Relaxed structures: Fm-3m Li2Se(111) on P42/nmc HfO2(101)

3 cells of Li2Se(111) on 2 of HfO2(101), with [11-2] along [010]; the film is strained by −0.8% and −2.2% in the plane and +0.7% along its normal. The learned potential PET-MAD placed the film on the substrate, for up to three pairs of terminations. DFT then relaxed up to 6 Å on each side of the interface, with the rest of the substrate held and the rest of the film rigid, and the same atoms of each slab alone.

The interface (28 Hf, 36 Li, 56 O and 18 Se atoms), relaxed in r2SCAN+rVV10:
138
Lattice="-7.1284 0 0 -3.5642 -6.265 0 0 0 53.76" pbc="T T F"
O -5.362 -0.582 6.822
O -1.798 -0.582 6.822
O -7.128 -4.027 7.026
O -3.564 -4.027 7.026
Hf -8.917 -4.963 7.656
Hf -5.352 -4.963 7.656
Hf -7.116 -1.741 7.753
Hf -3.552 -1.741 7.753
O -5.343 -2.621 8.338
O -1.778 -2.621 8.338
O -7.134 -6.151 8.582
O -3.57 -6.151 8.582
O -8.915 -4.756 9.724
O -5.35 -4.756 9.724
O -7.126 -2.003 9.987
O -3.562 -2.003 9.987
Hf -7.127 -5.988 10.627
Hf -3.563 -5.988 10.627
Hf -5.347 -2.885 10.582
Hf -1.783 -2.885 10.582
O -5.346 -0.586 11.21
O -1.782 -0.586 11.21
O -7.128 -4.116 11.477
O -3.564 -4.116 11.477
O -5.346 -2.7 12.667
O -1.782 -2.7 12.667
O -7.129 -6.243 12.951
O -3.564 -6.243 12.951
Hf -7.128 -3.965 13.542
Hf -3.564 -3.965 13.542
Hf -5.346 -0.832 13.542
Hf -1.782 -0.832 13.542
O -8.911 -4.819 14.132
O -5.346 -4.819 14.132
O -7.128 -2.097 14.416
O -3.564 -2.097 14.416
O -5.346 -0.672 15.598
O -1.782 -0.672 15.598
O -7.128 -4.215 15.882
O -3.564 -4.215 15.882
Hf -8.911 -5.069 16.473
Hf -5.346 -5.069 16.473
Hf -7.129 -1.937 16.473
Hf -3.564 -1.937 16.473
O -5.346 -2.791 17.064
O -1.782 -2.791 17.064
O -7.128 -0.069 17.348
O -3.564 -0.069 17.348
O -8.911 -4.909 18.529
O -5.346 -4.909 18.529
O -7.128 -2.188 18.813
O -3.564 -2.188 18.813
Hf -7.128 -6.174 19.404
Hf -3.564 -6.174 19.404
Hf -5.346 -3.042 19.404
Hf -1.782 -3.042 19.404
O -5.346 -0.763 19.995
O -1.782 -0.763 19.995
O -7.128 -4.306 20.279
O -3.564 -4.306 20.279
O -1.742 -2.879 21.484
O -5.279 -2.844 21.457
O -7.1 -0.251 21.739
O -3.652 -0.167 21.766
Hf -3.648 -4.099 22.316
Hf -7.178 -4.215 22.35
Hf -5.377 -1.059 22.366
Hf -1.822 -0.948 22.357
O -5.374 -5.06 22.558
O -9.019 -4.99 23.027
O -6.988 -2.423 23.327
O -3.479 -2.236 23.266
O -1.441 -0.652 24.348
O -5.29 -0.917 24.482
O -3.854 -4.381 24.649
O -7.074 -4.849 24.688
Hf -9.101 -5.15 25.094
Hf -3.771 -2.273 25.285
Hf -7.173 -1.955 25.275
O -1.787 -3.093 25.548
Hf -5.45 -5.427 25.734
O -5.562 -3.059 26.12
O -6.921 -0.077 26.263
O -3.111 -0.713 26.353
Li -6.182 -3.159 28.043
Li -10.02 -5.738 28.067
Li -2.891 -1.181 28.149
Se -5.227 -5.34 28.755
Se -8.735 -3.361 28.784
Se -5.167 -1.239 29.159
Li -7.604 -5.367 29.795
Li -3.947 -3.332 29.805
Li -7.582 -1.317 29.829
Li -5.195 -5.407 31.526
Li -8.746 -3.346 31.481
Li -5.182 -1.244 31.607
Se -7.556 -5.404 32.41
Se -3.992 -3.354 32.405
Se -7.596 -1.24 32.398
Li -9.953 -5.422 33.282
Li -6.388 -3.333 33.282
Li -2.824 -1.245 33.282
Li -7.564 -5.421 34.994
Li -4 -3.333 34.994
Li -7.564 -1.245 34.994
Se -9.946 -5.422 35.869
Se -6.382 -3.333 35.869
Se -2.817 -1.245 35.869
Li -5.2 -5.422 36.742
Li -8.765 -3.333 36.742
Li -5.2 -1.245 36.742
Li -9.94 -5.421 38.454
Li -6.376 -3.333 38.454
Li -2.812 -1.245 38.454
Se -5.194 -5.422 39.329
Se -8.758 -3.333 39.329
Se -5.194 -1.245 39.329
Li -7.577 -5.422 40.202
Li -4.012 -3.333 40.202
Li -7.577 -1.245 40.202
Li -5.188 -5.421 41.914
Li -8.752 -3.333 41.914
Li -5.188 -1.245 41.914
Se -7.574 -5.423 42.769
Se -4.009 -3.335 42.769
Se -7.574 -1.247 42.769
Li -9.956 -5.425 43.653
Li -6.392 -3.336 43.653
Li -2.828 -1.248 43.653
Li -7.564 -5.42 45.337
Li -4 -3.332 45.337
Li -7.564 -1.244 45.337
Se -9.948 -5.426 46.251
Se -6.383 -3.337 46.251
Se -2.819 -1.249 46.251
Li -5.202 -5.425 46.955
Li -8.767 -3.336 46.955
Li -5.202 -1.248 46.955

The strained slab of Fm-3m Li2Se(111) alone (36 Li and 18 Se atoms), relaxed in r2SCAN+rVV10:
54
Lattice="-7.1284 0 0 -3.5642 -6.265 0 0 0 32" pbc="T T F"
Li -9.936 -5.422 6.65
Li -6.373 -3.334 6.65
Li -2.809 -1.246 6.649
Se -5.192 -5.425 7.349
Se -8.756 -3.337 7.348
Se -5.191 -1.249 7.347
Li -7.573 -5.429 8.257
Li -4.008 -3.338 8.256
Li -7.571 -1.251 8.255
Li -5.184 -5.425 9.934
Li -8.746 -3.336 9.94
Li -5.183 -1.252 9.943
Se -7.567 -5.426 10.824
Se -4.002 -3.338 10.823
Se -7.567 -1.25 10.824
Li -9.951 -5.426 11.678
Li -6.387 -3.338 11.678
Li -2.823 -1.249 11.678
Li -7.563 -5.426 13.39
Li -3.998 -3.338 13.39
Li -7.563 -1.249 13.39
Se -9.944 -5.426 14.265
Se -6.38 -3.338 14.265
Se -2.816 -1.249 14.265
Li -5.199 -5.426 15.138
Li -8.763 -3.338 15.138
Li -5.199 -1.249 15.138
Li -9.939 -5.426 16.85
Li -6.375 -3.338 16.85
Li -2.81 -1.249 16.85
Se -5.192 -5.426 17.725
Se -8.756 -3.338 17.725
Se -5.192 -1.249 17.725
Li -7.575 -5.426 18.598
Li -4.011 -3.338 18.598
Li -7.575 -1.249 18.598
Li -5.186 -5.426 20.31
Li -8.751 -3.338 20.31
Li -5.186 -1.249 20.31
Se -7.572 -5.428 21.165
Se -4.008 -3.34 21.165
Se -7.572 -1.251 21.165
Li -9.955 -5.429 22.048
Li -6.39 -3.341 22.048
Li -2.826 -1.253 22.048
Li -7.563 -5.425 23.733
Li -3.999 -3.336 23.733
Li -7.563 -1.248 23.733
Se -9.946 -5.43 24.647
Se -6.382 -3.342 24.647
Se -2.818 -1.254 24.647
Li -5.201 -5.429 25.351
Li -8.765 -3.341 25.351
Li -5.201 -1.252 25.351
